Relaxed point defects in LaIr2Si2 (I4/mmm)

Each is one defect in a periodic cell, named by the atoms that it adds and removes. Nearby atoms may have rearranged, and its site needn't be the most stable one. Unless it was free, the lattice is the bulk crystal's, which may come from another functional.

One interstitial H atom (HIr4La2Si4), relaxed in r2SCAN with the lattice free:
11
Lattice="4.1281 4.1367 0 4.1304 -4.1389 0 -6.1955 6.2084 -5.2347" pbc="T T T"
H 0 6.17 -4.325
Si -0.006 4.032 -3.867
Si -4.123 4.171 -3.867
Ir 0.001 2.032 -2.57
Ir -2.065 4.102 -2.629
Ir 2.065 4.1 -2.626
Ir 0 6.17 -2.62
Si 2.069 2.035 -1.351
Si 6.191 2.027 -1.351
La 4.083 -0.02 -0.031
La 4.176 4.082 -0.031
